Relaxed structures: P63/mmc V2AlC(0001) on Ibam V6Si5(010)

10 cells of V2AlC(0001) on 2 of V6Si5(010), with [1-100] along [001]; the film is strained by +3.3% and −3.9% in the plane and +0.3% along its normal. The learned potential PET-MAD placed the film on the substrate, for up to three pairs of terminations. DFT then relaxed up to 6 Å on each side of the interface, with the rest of the substrate held and the rest of the film rigid, and the same atoms of each slab alone.

The interface (20 Al, 20 C, 40 Si and 88 V atoms), relaxed in r2SCAN+rVV10:
168
Lattice="4.7929 0 0 0 14.8763 0 0 0 40.96" pbc="T T F"
Si 1.206 7.424 6.662
Si 1.206 14.862 6.662
Si 0.21 2.88 7.114
Si 2.181 4.568 7.112
Si 0.21 10.318 7.114
Si 2.181 12.006 7.112
V 2.581 1.919 7.314
V 4.596 5.519 7.318
V 2.581 9.358 7.314
V 4.596 12.957 7.318
V 4.752 0.894 8.681
V 2.442 6.542 8.689
V 4.752 8.332 8.681
V 2.442 13.98 8.689
V 3.594 3.72 9.103
V 3.594 11.158 9.103
V 1.199 3.722 9.236
V 1.199 11.16 9.236
Si 2.39 1.529 9.661
Si 0.005 5.91 9.663
Si 2.39 8.967 9.661
Si 0.005 13.348 9.663
Si 4.777 2.245 10.801
Si 2.414 5.192 10.806
Si 4.777 9.684 10.801
Si 2.414 12.63 10.806
V 1.198 0.001 11.186
V 3.595 0.001 11.19
V 1.198 7.439 11.186
V 3.595 7.439 11.19
V 2.397 2.871 11.917
V 0 4.567 11.917
V 2.397 10.309 11.917
V 0 12.006 11.917
V 0 1.837 13.146
V 2.397 5.601 13.146
V 0 9.275 13.146
V 2.397 13.039 13.146
Si 2.397 0.666 13.175
Si 0 6.773 13.175
Si 2.397 8.104 13.175
Si 0 14.211 13.175
Si 1.198 3.719 14.178
Si 3.595 3.719 14.178
Si 1.198 11.157 14.178
Si 3.595 11.157 14.178
Si 0 0.666 15.181
V 2.397 1.837 15.21
V 0 5.601 15.21
Si 2.397 6.773 15.181
Si 0 8.104 15.181
V 2.397 9.275 15.21
V 0 13.039 15.21
Si 2.397 14.211 15.181
V 0.013 2.864 16.425
V 2.411 4.574 16.425
V 4.771 10.302 16.427
V 2.376 12.014 16.427
V 3.594 -0.001 17.173
V 1.198 7.44 17.174
V 3.593 7.443 17.175
V 1.196 14.872 17.176
Si 2.404 2.257 17.555
Si 0.008 5.182 17.555
Si 2.373 9.707 17.552
Si 4.769 12.609 17.552
Si 4.779 1.54 18.676
Si 2.385 5.9 18.678
Si 0.015 8.982 18.679
Si 2.411 13.335 18.68
V 1.234 3.721 19.201
V 3.63 3.719 19.2
V 1.134 11.165 19.219
V 3.53 11.152 19.219
V 2.5 8.311 19.635
V 0.101 14.006 19.637
V 2.299 0.87 19.658
V 4.7 6.571 19.66
V 0.139 1.99 21.033
V 2.533 5.45 21.036
V 4.585 9.394 21.053
V 2.189 12.924 21.054
Si 2.558 2.832 21.296
Si 0.158 4.606 21.296
Si 2.158 10.275 21.327
Si 4.555 12.042 21.327
Si 1.269 7.48 21.526
Si 3.659 14.844 21.525
V 3.556 7.462 23.14
V 1.162 14.863 23.14
V 1.141 3.009 23.311
V 3.537 4.439 23.312
V 3.601 10.457 23.316
V 1.205 11.868 23.317
V 3.556 1.517 23.369
V 1.157 5.93 23.368
V 1.14 8.969 23.391
V 3.538 13.354 23.391
C 2.754 0.005 24.447
C 0.387 1.481 24.415
C 2.782 5.966 24.415
C 0.356 7.442 24.446
C 2.806 8.92 24.408
C 0.41 13.404 24.408
C 2.759 2.984 24.494
C 0.362 4.464 24.494
C 0.394 10.428 24.502
C 2.791 11.896 24.502
V 4.416 0.007 25.555
V 1.98 1.473 25.57
V 4.39 2.975 25.588
V 1.993 4.473 25.588
V 4.375 5.975 25.57
V 2.018 7.441 25.555
V 4.388 8.916 25.571
V 2.021 10.413 25.597
V 4.418 11.91 25.597
V 1.992 13.408 25.571
Al 1.26 0.004 27.728
Al 3.656 1.492 27.728
Al 1.26 2.98 27.728
Al 3.656 4.467 27.728
Al 1.26 5.955 27.728
Al 3.656 7.443 27.728
Al 1.26 8.93 27.728
Al 3.656 10.418 27.728
Al 1.26 11.906 27.728
Al 3.656 13.393 27.728
V 4.426 0.005 29.881
V 2.03 1.493 29.881
V 4.426 2.98 29.881
V 2.03 4.468 29.881
V 4.426 5.956 29.881
V 2.03 7.443 29.881
V 4.426 8.931 29.881
V 2.03 10.419 29.881
V 4.426 11.906 29.881
V 2.03 13.394 29.881
C 2.815 0.006 31.018
C 0.419 1.494 31.018
C 2.815 2.981 31.018
C 0.419 4.469 31.018
C 2.815 5.957 31.018
C 0.419 7.444 31.018
C 2.815 8.932 31.018
C 0.419 10.419 31.018
C 2.815 11.907 31.018
C 0.419 13.395 31.018
V 1.207 0.004 32.143
V 3.603 1.492 32.143
V 1.207 2.98 32.143
V 3.603 4.467 32.143
V 1.207 5.955 32.143
V 3.603 7.443 32.143
V 1.207 8.93 32.143
V 3.603 10.418 32.143
V 1.207 11.906 32.143
V 3.603 13.393 32.143
Al 4.381 0.01 34.349
Al 1.984 1.498 34.349
Al 4.381 2.985 34.349
Al 1.984 4.473 34.349
Al 4.381 5.96 34.349
Al 1.984 7.448 34.349
Al 4.381 8.936 34.349
Al 1.984 10.423 34.349
Al 4.381 11.911 34.349
Al 1.984 13.399 34.349

The strained slab of P63/mmc V2AlC(0001) alone (20 Al, 20 C and 40 V atoms), relaxed in r2SCAN+rVV10:
80
Lattice="4.7929 0 0 0 14.8763 0 0 0 24" pbc="T T F"
V 1.094 0.006 6.501
V 3.49 1.494 6.501
V 1.094 2.982 6.501
V 3.49 4.469 6.501
V 1.094 5.957 6.501
V 3.49 7.444 6.501
V 1.094 8.932 6.501
V 3.49 10.42 6.501
V 1.094 11.907 6.501
V 3.49 13.395 6.501
C 2.724 0.006 7.555
C 0.327 1.494 7.555
C 2.724 2.982 7.555
C 0.327 4.469 7.555
C 2.724 5.957 7.555
C 0.327 7.444 7.555
C 2.724 8.932 7.555
C 0.327 10.42 7.555
C 2.724 11.907 7.555
C 0.327 13.395 7.555
V 4.344 0.006 8.711
V 1.947 1.494 8.711
V 4.344 2.982 8.711
V 1.947 4.469 8.711
V 4.344 5.957 8.711
V 1.947 7.444 8.711
V 4.344 8.932 8.711
V 1.947 10.42 8.711
V 4.344 11.907 8.711
V 1.947 13.395 8.711
Al 1.2 0.006 10.876
Al 3.596 1.494 10.876
Al 1.2 2.982 10.876
Al 3.596 4.469 10.876
Al 1.2 5.957 10.876
Al 3.596 7.444 10.876
Al 1.2 8.932 10.876
Al 3.596 10.42 10.876
Al 1.2 11.907 10.876
Al 3.596 13.395 10.876
V 4.366 0.007 13.029
V 1.97 1.494 13.029
V 4.366 2.982 13.029
V 1.97 4.47 13.029
V 4.366 5.957 13.029
V 1.97 7.445 13.029
V 4.366 8.933 13.029
V 1.97 10.42 13.029
V 4.366 11.908 13.029
V 1.97 13.396 13.029
C 2.755 0.008 14.166
C 0.359 1.495 14.166
C 2.755 2.983 14.166
C 0.359 4.471 14.166
C 2.755 5.958 14.166
C 0.359 7.446 14.166
C 2.755 8.934 14.166
C 0.359 10.421 14.166
C 2.755 11.909 14.166
C 0.359 13.396 14.166
V 1.147 0.006 15.29
V 3.543 1.494 15.29
V 1.147 2.982 15.29
V 3.543 4.469 15.29
V 1.147 5.957 15.29
V 3.543 7.444 15.29
V 1.147 8.932 15.29
V 3.543 10.42 15.29
V 1.147 11.907 15.29
V 3.543 13.395 15.29
Al 4.321 0.011 17.496
Al 1.924 1.499 17.496
Al 4.321 2.987 17.496
Al 1.924 4.474 17.496
Al 4.321 5.962 17.496
Al 1.924 7.45 17.496
Al 4.321 8.937 17.496
Al 1.924 10.425 17.496
Al 4.321 11.913 17.496
Al 1.924 13.4 17.496

The interface (20 Al, 20 C, 40 Si and 88 V atoms), relaxed in r2SCAN+rVV10:
168
Lattice="4.7929 0 0 0 14.8763 0 0 0 40.96" pbc="T T F"
Si 4.772 2.871 6.777
Si 2.416 4.57 6.776
Si 4.772 10.309 6.777
Si 2.416 12.008 6.776
V 2.381 1.885 7.029
V 0.017 5.549 7.025
V 2.381 9.323 7.029
V 0.017 12.987 7.025
V 4.792 0.887 8.323
V 2.395 6.549 8.324
V 4.792 8.325 8.323
V 2.395 13.988 8.324
V 1.201 3.719 8.82
V 3.596 3.718 8.833
V 1.201 11.157 8.82
V 3.596 11.156 8.833
Si 2.395 1.514 9.335
Si 0 5.923 9.332
Si 2.395 8.952 9.335
Si 0 13.361 9.332
Si 0.004 2.24 10.458
Si 2.396 5.196 10.46
Si 0.004 9.678 10.458
Si 2.396 12.634 10.46
V 1.198 -0.001 10.85
V 1.198 7.437 10.85
V 3.595 -0.001 10.85
V 3.595 7.437 10.85
V 2.398 2.872 11.603
V 0.001 4.564 11.605
V 2.398 10.31 11.603
V 0.001 12.002 11.605
Si 2.397 0.666 12.831
V 0 1.837 12.802
V 2.397 5.601 12.802
Si 0 6.773 12.831
Si 2.397 8.104 12.831
V 0 9.275 12.802
V 2.397 13.039 12.802
Si 0 14.211 12.831
Si 1.198 3.719 13.834
Si 3.595 3.719 13.834
Si 1.198 11.157 13.834
Si 3.595 11.157 13.834
Si 0 0.666 14.836
Si 2.397 6.773 14.836
Si 0 8.104 14.836
Si 2.397 14.211 14.836
V 2.397 1.837 14.866
V 0 5.601 14.866
V 2.397 9.275 14.866
V 0 13.039 14.866
V 0 2.871 16.095
V 2.397 4.567 16.095
V 0 10.309 16.095
V 2.397 12.006 16.095
V 1.199 7.461 16.84
V 3.575 7.457 16.835
V 1.197 14.853 16.842
V 3.605 14.853 16.837
Si 2.401 2.241 17.162
Si 0.011 5.195 17.163
Si 2.397 9.699 17.247
Si 0.003 12.612 17.244
Si 0.023 1.515 18.38
Si 2.373 5.925 18.383
Si 4.774 8.997 18.378
Si 2.389 13.315 18.379
V 3.613 3.713 18.698
V 1.217 3.712 18.768
V 1.197 11.151 18.913
V 3.595 11.162 18.919
V 2.397 0.887 19.209
V 4.756 6.569 19.204
V 2.36 8.445 19.446
V 4.779 13.868 19.43
Si 4.573 4.701 20.73
V 0.433 2.382 20.799
Si 2.811 2.724 20.83
V 2.168 5.062 20.822
V 4.777 9.327 20.821
V 2.437 12.986 20.823
Si 2.438 10.494 21.074
Si 0.074 11.826 21.074
Si 3.607 0.299 21.246
Si 1.15 0.151 21.261
Si 1.121 7.182 21.282
Si 3.484 7.194 21.27
V 4.69 4.464 23.148
V 2.275 8.929 23.054
V 4.684 13.415 23.058
V 4.687 1.459 23.167
V 2.234 3.008 23.196
V 2.284 6.029 23.207
V 4.648 10.43 23.178
V 2.255 11.915 23.175
V 4.685 7.53 23.331
V 2.32 14.834 23.318
C 1.51 1.496 24.334
C 3.887 2.994 24.28
C 1.499 4.493 24.313
C 3.906 5.973 24.334
C 3.865 8.984 24.347
C 1.48 10.419 24.288
C 3.882 11.931 24.287
C 1.482 13.374 24.338
C 1.518 7.484 24.394
C 3.929 14.871 24.384
V 0.707 2.99 25.441
V 3.117 4.487 25.44
V 3.088 10.441 25.444
V 0.696 11.917 25.443
V 3.128 13.377 25.45
V 0.725 0.01 25.476
V 3.129 1.521 25.459
V 0.72 5.957 25.466
V 3.113 7.476 25.488
V 0.725 8.979 25.458
Al 2.373 0.021 27.607
Al 4.769 1.508 27.607
Al 2.373 2.996 27.607
Al 4.769 4.484 27.607
Al 2.373 5.971 27.607
Al 4.769 7.459 27.607
Al 2.373 8.947 27.607
Al 4.769 10.434 27.607
Al 2.373 11.922 27.607
Al 4.769 13.409 27.607
V 0.746 0.021 29.76
V 3.142 1.509 29.76
V 0.746 2.997 29.76
V 3.142 4.484 29.76
V 0.746 5.972 29.76
V 3.142 7.46 29.76
V 0.746 8.947 29.76
V 3.142 10.435 29.76
V 0.746 11.922 29.76
V 3.142 13.41 29.76
C 3.928 0.022 30.896
C 1.532 1.51 30.896
C 3.928 2.997 30.896
C 1.532 4.485 30.896
C 3.928 5.973 30.896
C 1.532 7.46 30.896
C 3.928 8.948 30.896
C 1.532 10.436 30.896
C 3.928 11.923 30.896
C 1.532 13.411 30.896
V 2.32 0.021 32.021
V 4.716 1.508 32.021
V 2.32 2.996 32.021
V 4.716 4.484 32.021
V 2.32 5.971 32.021
V 4.716 7.459 32.021
V 2.32 8.947 32.021
V 4.716 10.434 32.021
V 2.32 11.922 32.021
V 4.716 13.409 32.021
Al 0.701 0.026 34.227
Al 3.097 1.514 34.227
Al 0.701 3.001 34.227
Al 3.097 4.489 34.227
Al 0.701 5.976 34.227
Al 3.097 7.464 34.227
Al 0.701 8.952 34.227
Al 3.097 10.439 34.227
Al 0.701 11.927 34.227
Al 3.097 13.415 34.227

The interface (20 Al, 20 C, 40 Si and 88 V atoms), relaxed in r2SCAN+rVV10:
168
Lattice="4.7929 0 0 0 14.8763 0 0 0 40.96" pbc="T T F"
Si 3.594 7.436 6.742
Si 3.594 14.874 6.742
Si 1.198 7.432 6.751
Si 1.198 14.87 6.751
Si 0.01 2.902 7.254
Si 2.383 4.533 7.254
Si 0.01 10.341 7.254
Si 2.383 11.972 7.254
V 2.401 1.952 7.447
V 4.785 5.478 7.449
V 2.401 9.39 7.447
V 4.785 12.916 7.449
V 0.002 0.916 8.813
V 2.398 6.521 8.815
V 0.002 8.354 8.813
V 2.398 13.959 8.815
V 1.199 3.721 9.328
V 3.596 3.719 9.32
V 1.199 11.159 9.328
V 3.596 11.157 9.32
Si 2.396 1.528 9.812
Si 4.792 5.909 9.812
Si 2.396 8.966 9.812
Si 4.792 13.347 9.812
Si 0.001 2.245 10.947
Si 2.398 5.193 10.949
Si 0.001 9.683 10.947
Si 2.398 12.631 10.949
V 1.197 0 11.332
V 3.596 0.001 11.333
V 1.197 7.439 11.332
V 3.596 7.439 11.333
V 2.397 2.871 12.059
V 0 4.567 12.059
V 2.397 10.309 12.059
V 0 12.006 12.059
Si 2.397 0.666 13.318
V 0 1.837 13.289
V 2.397 5.601 13.289
Si 0 6.773 13.318
Si 2.397 8.104 13.318
V 0 9.275 13.289
V 2.397 13.039 13.289
Si 0 14.211 13.318
Si 1.198 3.719 14.321
Si 3.595 3.719 14.321
Si 1.198 11.157 14.321
Si 3.595 11.157 14.321
Si 0 0.666 15.324
Si 2.397 6.773 15.324
Si 0 8.104 15.324
Si 2.397 14.211 15.324
V 2.397 1.837 15.353
V 0 5.601 15.353
V 2.397 9.275 15.353
V 0 13.039 15.353
V 4.753 2.873 16.571
V 2.357 4.565 16.57
V 0.031 10.315 16.577
V 2.426 12.001 16.576
V 1.196 0.003 17.324
V 3.59 0.003 17.308
V 1.194 7.438 17.307
V 3.593 7.438 17.323
Si 2.347 2.231 17.699
Si 4.744 5.209 17.697
Si 2.438 9.66 17.709
Si 0.042 12.656 17.708
Si 4.753 1.526 18.825
Si 2.357 5.915 18.822
Si 0.021 8.95 18.837
Si 2.418 13.368 18.836
V 1.093 3.734 19.267
V 3.491 3.709 19.267
V 1.288 11.14 19.275
V 3.685 11.178 19.276
V 2.375 0.852 19.874
V 4.774 6.589 19.864
V 2.395 8.244 19.89
V 4.791 14.07 19.883
V 4.584 1.894 21.181
V 2.186 5.561 21.178
V 0.195 9.432 21.161
V 2.595 12.89 21.159
Si 2.176 2.93 21.327
Si 4.573 4.525 21.325
Si 2.624 10.281 21.316
Si 0.229 12.041 21.316
V 3.652 0.051 23.114
V 1.258 7.424 23.112
V 1.293 1.517 23.199
V 3.692 5.955 23.192
V 3.644 8.943 23.221
V 1.247 13.407 23.214
V 3.705 3.015 23.282
V 1.309 4.457 23.282
V 1.214 10.468 23.287
V 3.61 11.882 23.288
C 0.468 0.037 24.293
C 2.909 1.493 24.346
C 0.513 5.98 24.343
C 2.866 7.435 24.292
C 0.466 8.923 24.34
C 2.861 13.427 24.338
C 0.523 2.971 24.406
C 2.92 4.503 24.404
C 2.857 10.413 24.419
C 0.46 11.938 24.418
V 2.095 0.015 25.462
V 4.508 1.485 25.476
V 2.132 2.985 25.516
V 4.529 4.49 25.515
V 2.112 5.988 25.473
V 4.492 7.457 25.462
V 2.083 8.908 25.47
V 4.48 10.415 25.506
V 2.082 11.936 25.505
V 4.478 13.442 25.469
Al 3.758 0.018 27.635
Al 1.361 1.505 27.635
Al 3.758 2.993 27.635
Al 1.361 4.481 27.635
Al 3.758 5.968 27.635
Al 1.361 7.456 27.635
Al 3.758 8.943 27.635
Al 1.361 10.431 27.635
Al 3.758 11.919 27.635
Al 1.361 13.406 27.635
V 2.131 0.018 29.788
V 4.527 1.506 29.788
V 2.131 2.994 29.788
V 4.527 4.481 29.788
V 2.131 5.969 29.788
V 4.527 7.456 29.788
V 2.131 8.944 29.788
V 4.527 10.432 29.788
V 2.131 11.919 29.788
V 4.527 13.407 29.788
C 0.52 0.019 30.925
C 2.917 1.507 30.925
C 0.52 2.994 30.925
C 2.917 4.482 30.925
C 0.52 5.97 30.925
C 2.917 7.457 30.925
C 0.52 8.945 30.925
C 2.917 10.432 30.925
C 0.52 11.92 30.925
C 2.917 13.408 30.925
V 3.705 0.018 32.049
V 1.308 1.505 32.049
V 3.705 2.993 32.049
V 1.308 4.481 32.049
V 3.705 5.968 32.049
V 1.308 7.456 32.049
V 3.705 8.943 32.049
V 1.308 10.431 32.049
V 3.705 11.919 32.049
V 1.308 13.406 32.049
Al 2.086 0.023 34.255
Al 4.482 1.51 34.255
Al 2.086 2.998 34.255
Al 4.482 4.486 34.255
Al 2.086 5.973 34.255
Al 4.482 7.461 34.255
Al 2.086 8.949 34.255
Al 4.482 10.436 34.255
Al 2.086 11.924 34.255
Al 4.482 13.412 34.255
